Relaxed structures from a DFT study of Sn on Si's site at the 90° Shockley partial in Si (Fd-3m)

They can include metastable forms and reference structures, such as a clean host or a free molecule. Learned potentials proposed many of the starting structures, and made any amorphous part.

The defect in the dipole's cell (Si575Sn), relaxed in r2SCAN:
576
Lattice="18.8602 -18.9094 0.0129 21.0645 18.9094 -0.0214 0 0 15.3992" pbc="T T T"
Si 19.646 -16.148 0.019
Si 21.832 -15.346 0.019
Si 15.078 -12.992 0.014
Si 21.74 -12.989 0.014
Si 17.298 -12.198 0.017
Si 23.924 -12.16 0.013
Si 10.548 -9.866 0.015
Si 17.266 -9.833 0.013
Si 23.899 -9.819 0.009
Si 19.491 -9.049 0.012
Si 19.522 -6.689 0.012
Si 26.127 -6.701 0.001
Si 8.259 -5.883 0.009
Si 15.071 -5.895 0.005
Si 21.749 -5.9 0.009
Si 28.339 -5.937 0.024
Si 28.383 -3.594 0.033
Si 15.168 -3.529 0.005
Si 21.854 -3.541 0.01
Si 3.68 -2.755 0.02
Si 17.442 -2.756 0.005
Si 24.088 -2.751 0.002
Si 17.738 -0.407 0.014
Si 1.084 0.398 0.031
Si 19.976 0.398 -0.005
Si 20.252 2.748 0.006
Si 26.968 2.701 -0.007
Si 34.057 2.705 0.026
Si 7.34 2.791 0.002
Si 13.741 2.893 0.017
Si 22.5 3.545 0.007
Si 15.95 3.603 0.007
Si 36.255 3.551 0.017
Si 16.013 5.938 0.01
Si 22.611 5.904 0.005
Si 29.34 5.863 0.042
Si 31.608 6.64 -0.002
Si 18.224 6.708 0.004
Si 24.855 6.683 0.008
Si 24.889 9.049 0.004
Si 11.643 9.059 -0.008
Si 18.248 9.054 0.006
Si 13.849 9.819 0.027
Si 20.455 9.849 -0.001
Si 27.124 9.834 0.015
Si 20.422 12.204 -0.003
Si 27.101 12.208 0.001
Si 16.026 12.927 -0.007
Si 22.63 12.996 -0.005
Si 22.537 15.355 -0.007
Si 18.11 16.13 -0.008
Si 3.349 -0.396 0.081
Si 7.63 0.428 0.071
Si 13.829 12.151 0.06
Si 30.603 -2.892 0.174
Si 29.224 3.49 0.171
Si 13.348 0.611 0.263
Si 31.144 -0.661 0.696
Si 11.134 0.616 1.254
Si 33.351 -0.623 1.671
Si 11.719 -3.424 1.806
Si 10.577 2.866 1.759
Si 18.54 -15.342 1.949
Si 18.428 -12.986 1.939
Si 25.025 -12.958 1.923
Si 13.899 -12.254 1.936
Si 20.634 -12.195 1.938
Si 13.894 -9.861 1.929
Si 20.6 -9.839 1.934
Si 27.187 -9.82 1.908
Si 16.134 -9.061 1.939
Si 29.405 -9.099 1.928
Si 9.43 -9.039 1.943
Si 22.808 -9.04 1.935
Si 29.402 -6.78 1.935
Si 16.167 -6.685 1.941
Si 22.836 -6.69 1.933
Si 9.435 -6.635 1.93
Si 18.414 -5.906 1.938
Si 25.051 -5.909 1.927
Si 11.687 -5.822 1.869
Si 25.141 -3.557 1.929
Si 4.833 -3.531 1.949
Si 18.518 -3.543 1.941
Si 33.756 -2.913 1.932
Si 20.769 -2.752 1.931
Si 14.057 -2.701 1.909
Si 21.043 -0.4 1.915
Si 27.61 -0.429 1.885
Si 23.313 0.391 1.866
Si 37.717 0.402 1.919
Si 23.593 2.742 1.93
Si 4.078 2.762 1.935
Si 16.962 2.754 1.937
Si 32.73 3.387 1.921
Si 19.187 3.545 1.934
Si 25.874 3.497 1.934
Si 6.228 3.609 1.905
Si 12.71 3.728 1.921
Si 32.722 5.801 1.919
Si 19.293 5.9 1.93
Si 25.978 5.875 1.925
Si 12.733 6.035 1.932
Si 14.948 6.735 1.936
Si 21.516 6.698 1.929
Si 8.342 6.767 1.863
Si 28.258 9.049 1.947
Si 14.954 9.062 1.948
Si 21.553 9.058 1.927
Si 17.153 9.842 1.932
Si 23.777 9.849 1.926
Si 17.12 12.183 1.932
Si 23.754 12.214 1.924
Si 19.31 12.987 1.924
Si 25.977 13.012 1.926
Si 19.215 15.337 1.918
Si 21.399 16.143 1.917
Si 21.086 18.502 1.929
Si 16.345 -16.145 1.951
Si 31.599 -6.031 2.03
Si 27.358 -2.787 1.959
Si 7.057 -2.705 1.956
Si 14.528 -0.374 2.01
Si 4.481 0.416 2.001
Si 16.746 0.4 1.961
Si 28.236 6.658 1.974
Si 31.585 -3.712 2.103
Si 6.793 -0.338 2.107
Si 30.372 2.649 2.056
Si 29.807 0.336 2.321
Si 11.233 -0.342 3.462
Si 34.256 0.332 3.682
Si 9.469 3.683 3.695
Si 26.09 -9.069 3.84
Si 12.775 -9.032 3.846
Si 12.792 -6.632 3.824
Si 24.076 -2.759 3.849
Si 10.659 -2.648 3.754
Si 24.293 -0.404 3.825
Si 36.57 -0.418 3.787
Si 1.107 0.406 3.848
Si 26.511 0.37 3.777
Si 33.985 2.701 3.821
Si 13.681 2.781 3.827
Si 36.211 3.531 3.834
Si 22.621 5.906 3.849
Si 9.45 6.008 3.765
Si 24.867 6.689 3.846
Si 24.906 9.065 3.847
Si 20.413 12.195 3.849
Si 27.143 12.263 3.85
Si 22.619 12.988 3.846
Si 22.52 15.344 3.842
Si 18.111 16.144 3.84
Si 19.656 -16.144 3.873
Si 21.839 -15.34 3.873
Si 15.065 -13.012 3.857
Si 21.737 -12.99 3.863
Si 17.289 -12.213 3.861
Si 23.928 -12.192 3.858
Si 10.546 -9.871 3.862
Si 17.263 -9.848 3.859
Si 23.892 -9.849 3.856
Si 19.488 -9.06 3.858
Si 19.522 -6.7 3.857
Si 26.094 -6.741 3.851
Si 28.31 -6.041 3.856
Si 15.054 -5.87 3.864
Si 21.746 -5.904 3.856
Si 8.322 -5.801 3.864
Si 28.332 -3.734 3.865
Si 34.822 -3.619 3.885
Si 15.127 -3.493 3.87
Si 21.849 -3.549 3.852
Si 8.311 -3.387 3.854
Si 3.655 -2.763 3.864
Si 17.42 -2.744 3.867
Si 3.337 -0.403 3.871
Si 17.72 -0.395 3.922
Si 13.429 0.424 3.901
Si 19.991 0.395 3.873
Si 20.258 2.747 3.859
Si 26.976 2.699 3.878
Si 7.296 2.893 3.856
Si 22.503 3.543 3.852
Si 15.896 3.551 3.857
Si 29.352 5.824 3.915
Si 15.99 5.903 3.86
Si 31.606 6.634 3.853
Si 18.204 6.686 3.853
Si 11.642 6.771 3.853
Si 18.237 9.035 3.853
Si 11.638 9.09 3.861
Si 13.858 9.807 3.883
Si 20.443 9.839 3.852
Si 27.143 9.874 3.86
Si 13.846 12.127 3.918
Si 16.022 12.949 3.866
Si 30.468 -2.875 4.026
Si 29.318 3.421 3.994
Si 7.704 0.603 4.123
Si 29.908 -0.622 4.53
Si 9.907 0.607 5.124
Si 27.693 -0.615 5.523
Si 10.444 2.851 5.628
Si 11.709 -3.435 5.739
Si 33.415 -0.433 5.717
Si 37.699 0.395 5.706
Si 8.358 6.749 5.715
Si 21.105 18.511 5.744
Si 16.3 -16.155 5.785
Si 18.509 -15.355 5.792
Si 18.414 -12.997 5.789
Si 25.025 -12.943 5.796
Si 13.94 -12.208 5.782
Si 20.623 -12.206 5.788
Si 20.588 -9.851 5.786
Si 13.914 -9.831 5.769
Si 27.195 -9.828 5.761
Si 22.796 -9.059 5.78
Si 29.401 -9.066 5.795
Si 9.428 -9.046 5.788
Si 16.15 -9.048 5.781
Si 16.181 -6.681 5.778
Si 22.817 -6.713 5.782
Si 29.398 -6.744 5.804
Si 9.433 -6.645 5.785
Si 31.603 -6.005 5.846
Si 18.425 -5.905 5.781
Si 25.028 -5.943 5.776
Si 11.68 -5.832 5.763
Si 25.09 -3.608 5.779
Si 4.817 -3.544 5.78
Si 18.532 -3.547 5.779
Si 27.3 -2.898 5.769
Si 20.782 -2.752 5.779
Si 33.706 -2.796 5.785
Si 7.028 -2.707 5.771
Si 14.017 -2.696 5.818
Si 21.062 -0.402 5.791
Si 4.321 0.41 5.822
Si 16.585 0.405 5.846
Si 23.3 0.403 5.773
Si 16.943 2.747 5.785
Si 4.087 2.774 5.783
Si 23.59 2.754 5.78
Si 19.174 3.538 5.777
Si 25.864 3.528 5.779
Si 32.858 3.505 5.782
Si 6.241 3.632 5.801
Si 12.656 3.582 5.755
Si 12.701 5.927 5.763
Si 19.289 5.896 5.777
Si 25.968 5.896 5.778
Si 32.783 5.88 5.772
Si 14.914 6.69 5.786
Si 21.515 6.691 5.773
Si 28.224 6.669 5.808
Si 14.938 9.028 5.803
Si 21.551 9.051 5.774
Si 28.254 9.056 5.786
Si 17.144 9.812 5.779
Si 23.775 9.84 5.772
Si 17.123 12.154 5.776
Si 23.748 12.204 5.768
Si 19.306 12.987 5.773
Si 25.967 13.004 5.77
Si 19.217 15.344 5.768
Si 21.404 16.148 5.768
Si 31.581 -3.681 5.899
Si 6.528 -0.372 5.883
Si 14.263 -0.336 5.947
Si 30.633 2.678 5.884
Si 31.23 0.369 6.175
Si 9.814 -0.373 7.309
Si 26.776 0.33 7.54
Si 10.409 -2.681 7.596
Si 24.452 -0.41 7.64
Si 34.518 0.37 7.604
Si 9.465 3.676 7.588
Si 9.441 5.998 7.642
Si 19.65 -16.147 7.713
Si 21.836 -15.345 7.716
Si 15.073 -12.996 7.713
Si 21.741 -12.988 7.713
Si 17.294 -12.201 7.715
Si 23.925 -12.159 7.712
Si 10.548 -9.864 7.714
Si 17.263 -9.835 7.712
Si 23.9 -9.818 7.708
Si 12.785 -9.052 7.696
Si 19.489 -9.051 7.711
Si 26.107 -9.037 7.686
Si 12.814 -6.667 7.674
Si 19.52 -6.691 7.711
Si 26.128 -6.698 7.701
Si 8.258 -5.881 7.709
Si 15.07 -5.896 7.705
Si 21.748 -5.901 7.708
Si 28.341 -5.933 7.724
Si 28.386 -3.587 7.732
Si 34.809 -3.636 7.686
Si 8.185 -3.508 7.698
Si 15.168 -3.531 7.704
Si 21.853 -3.542 7.709
Si 3.68 -2.753 7.72
Si 17.441 -2.757 7.705
Si 24.088 -2.753 7.701
Si 17.736 -0.408 7.713
Si 36.728 -0.411 7.664
Si 1.086 0.399 7.729
Si 19.974 0.397 7.694
Si 20.245 2.747 7.702
Si 27.015 2.693 7.662
Si 34.015 2.706 7.713
Si 7.341 2.791 7.702
Si 13.74 2.893 7.718
Si 29.328 3.431 7.725
Si 22.489 3.546 7.697
Si 36.227 3.549 7.703
Si 15.948 3.602 7.709
Si 29.358 5.832 7.717
Si 16.013 5.937 7.711
Si 22.609 5.905 7.701
Si 31.607 6.644 7.696
Si 11.646 6.739 7.683
Si 18.223 6.708 7.704
Si 24.853 6.685 7.701
Si 11.643 9.061 7.692
Si 18.248 9.053 7.705
Si 24.888 9.052 7.7
Si 13.85 9.82 7.726
Si 20.454 9.85 7.699
Si 27.121 9.843 7.706
Si 20.422 12.205 7.697
Si 27.099 12.215 7.697
Si 16.022 12.938 7.69
Si 22.63 12.998 7.695
Si 22.538 15.356 7.693
Si 18.105 16.134 7.69
Si 3.35 -0.395 7.781
Si 7.631 0.429 7.771
Si 13.829 12.152 7.758
Si 30.6 -2.856 7.858
Si 13.347 0.611 7.963
Si 31.139 -0.611 8.363
Si 11.134 0.616 8.955
Si 33.344 -0.609 9.365
Si 11.72 -3.423 9.505
Si 10.577 2.867 9.46
Si 16.347 -16.144 9.63
Si 18.541 -15.341 9.637
Si 18.428 -12.985 9.636
Si 25.025 -12.958 9.623
Si 13.9 -12.253 9.636
Si 20.634 -12.195 9.636
Si 13.894 -9.86 9.629
Si 20.6 -9.839 9.632
Si 27.187 -9.82 9.607
Si 16.134 -9.061 9.639
Si 29.405 -9.098 9.627
Si 9.43 -9.038 9.64
Si 22.807 -9.04 9.634
Si 29.4 -6.779 9.634
Si 16.168 -6.685 9.641
Si 22.836 -6.69 9.632
Si 9.435 -6.634 9.629
Si 18.415 -5.906 9.637
Si 25.051 -5.909 9.626
Si 11.687 -5.822 9.568
Si 25.141 -3.557 9.628
Si 4.833 -3.531 9.649
Si 18.519 -3.543 9.64
Si 33.75 -2.901 9.631
Si 20.77 -2.752 9.63
Si 14.057 -2.701 9.608
Si 21.044 -0.4 9.612
Si 27.616 -0.43 9.585
Si 23.314 0.39 9.561
Si 37.716 0.403 9.613
Si 23.593 2.743 9.606
Si 4.078 2.762 9.633
Si 16.962 2.754 9.637
Si 32.732 3.39 9.631
Si 19.187 3.545 9.633
Si 25.874 3.499 9.591
Si 6.228 3.609 9.605
Si 12.71 3.729 9.622
Si 32.723 5.804 9.617
Si 19.294 5.9 9.629
Si 25.978 5.877 9.614
Si 12.733 6.036 9.632
Si 14.948 6.736 9.636
Si 21.517 6.699 9.627
Si 28.235 6.66 9.639
Si 8.342 6.767 9.562
Si 14.954 9.063 9.647
Si 21.553 9.058 9.626
Si 28.259 9.05 9.626
Si 17.153 9.842 9.629
Si 23.778 9.849 9.625
Si 17.12 12.184 9.625
Si 23.754 12.214 9.623
Si 19.31 12.987 9.623
Si 25.977 13.012 9.626
Si 19.214 15.338 9.614
Si 21.399 16.144 9.615
Si 21.086 18.502 9.625
Si 31.595 -6.02 9.72
Si 27.358 -2.788 9.659
Si 7.058 -2.705 9.656
Si 14.528 -0.374 9.71
Si 4.481 0.416 9.701
Si 16.746 0.4 9.661
Si 30.373 2.647 9.697
Si 31.578 -3.698 9.786
Si 6.793 -0.338 9.807
Si 29.814 0.338 10.027
Si 11.233 -0.342 11.162
Si 34.262 0.332 11.38
Si 9.468 3.683 11.395
Si 26.088 -9.073 11.54
Si 12.777 -9.028 11.545
Si 12.793 -6.629 11.523
Si 24.076 -2.758 11.548
Si 10.659 -2.649 11.453
Si 24.293 -0.403 11.522
Si 36.573 -0.419 11.483
Si 1.105 0.406 11.546
Si 26.511 0.37 11.471
Si 26.925 2.709 11.545
Si 34.034 2.706 11.503
Si 13.682 2.781 11.528
Si 22.514 3.542 11.542
Si 29.213 3.485 11.54
Si 36.245 3.536 11.519
Si 22.623 5.906 11.546
Si 9.449 6.008 11.464
Si 31.607 6.633 11.55
Si 24.869 6.688 11.54
Si 24.907 9.064 11.544
Si 20.413 12.194 11.548
Si 27.144 12.256 11.546
Si 22.62 12.987 11.546
Si 22.52 15.343 11.541
Si 18.113 16.143 11.537
Si 19.652 -16.145 11.568
Si 21.836 -15.341 11.57
Si 15.072 -13.005 11.555
Si 21.736 -12.991 11.562
Si 17.294 -12.209 11.559
Si 23.927 -12.194 11.557
Si 10.547 -9.87 11.561
Si 23.889 -9.852 11.556
Si 17.267 -9.844 11.558
Si 19.491 -9.057 11.557
Si 19.523 -6.698 11.556
Si 26.09 -6.747 11.551
Si 28.304 -6.049 11.556
Si 15.055 -5.868 11.563
Si 21.747 -5.903 11.556
Si 8.322 -5.803 11.563
Si 28.324 -3.745 11.565
Si 34.827 -3.627 11.574
Si 15.128 -3.492 11.569
Si 21.85 -3.548 11.552
Si 8.31 -3.388 11.554
Si 3.655 -2.764 11.564
Si 17.422 -2.743 11.566
Si 3.336 -0.404 11.57
Si 17.722 -0.394 11.622
Si 13.429 0.424 11.601
Si 19.994 0.396 11.572
Si 20.265 2.748 11.554
Si 7.295 2.893 11.557
Si 15.898 3.552 11.558
Si 15.991 5.903 11.56
Si 29.333 5.861 11.587
Si 18.206 6.686 11.553
Si 11.641 6.772 11.553
Si 18.237 9.035 11.55
Si 11.638 9.091 11.56
Si 13.856 9.812 11.579
Si 20.444 9.838 11.552
Si 27.147 9.865 11.553
Si 13.842 12.134 11.611
Si 16.024 12.944 11.559
Si 30.461 -2.899 11.717
Si 7.704 0.603 11.823
Si 29.914 -0.654 12.224
Si 9.907 0.607 12.824
Si 27.698 -0.607 13.221
Si 10.444 2.851 13.328
Si 11.71 -3.435 13.438
Si 33.459 -0.475 13.415
Si 37.699 0.394 13.406
Si 8.357 6.748 13.414
Si 21.105 18.51 13.443
Si 16.309 -16.155 13.485
Si 18.515 -15.355 13.492
Si 18.416 -12.996 13.489
Si 25.023 -12.944 13.496
Si 13.959 -12.18 13.481
Si 20.624 -12.206 13.488
Si 20.589 -9.85 13.486
Si 13.927 -9.811 13.469
Si 27.194 -9.829 13.46
Si 22.797 -9.058 13.48
Si 29.4 -9.068 13.495
Si 9.428 -9.048 13.488
Si 16.16 -9.036 13.481
Si 16.186 -6.672 13.478
Si 22.818 -6.712 13.482
Si 29.398 -6.746 13.503
Si 9.433 -6.646 13.485
Si 31.604 -6.006 13.546
Si 18.43 -5.9 13.481
Si 25.028 -5.942 13.476
Si 11.681 -5.832 13.462
Si 25.092 -3.605 13.479
Si 4.818 -3.549 13.48
Si 18.535 -3.543 13.479
Si 27.302 -2.892 13.469
Si 33.726 -2.828 13.484
Si 7.027 -2.708 13.47
Si 14.017 -2.696 13.518
Si 20.784 -2.749 13.479
Si 21.064 -0.4 13.49
Si 4.319 0.409 13.522
Si 16.587 0.406 13.545
Si 23.302 0.405 13.471
Si 16.95 2.748 13.484
Si 4.081 2.773 13.483
Si 23.589 2.755 13.479
Si 19.184 3.538 13.476
Si 25.858 3.535 13.479
Si 6.237 3.631 13.5
Si 12.656 3.582 13.454
Si 33.019 3.559 13.473
Si 12.702 5.927 13.463
Si 19.292 5.897 13.477
Si 25.962 5.9 13.478
Si 32.811 5.911 13.471
Si 14.914 6.692 13.485
Si 21.519 6.689 13.473
Si 28.218 6.669 13.507
Si 14.937 9.031 13.5
Si 21.553 9.049 13.473
Si 28.254 9.054 13.486
Si 17.145 9.811 13.477
Si 23.778 9.836 13.472
Si 17.123 12.152 13.473
Si 23.749 12.201 13.468
Si 19.306 12.986 13.472
Si 25.97 12.997 13.47
Si 19.218 15.343 13.466
Si 21.405 16.147 13.467
Si 31.585 -3.684 13.597
Si 6.527 -0.374 13.583
Si 14.265 -0.335 13.647
Sn 30.615 2.683 13.571
Si 31.275 0.212 13.894
Si 9.813 -0.374 15.008
Si 26.771 0.334 15.242
Si 10.408 -2.681 15.296
Si 24.45 -0.408 15.341
Si 34.525 0.362 15.308
Si 9.464 3.675 15.287
Si 9.441 5.998 15.341
Si 12.785 -9.05 15.396
Si 26.106 -9.04 15.386
Si 12.814 -6.665 15.375
Si 34.82 -3.652 15.391
Si 8.185 -3.509 15.398
Si 36.734 -0.414 15.368
Si 11.645 6.738 15.383
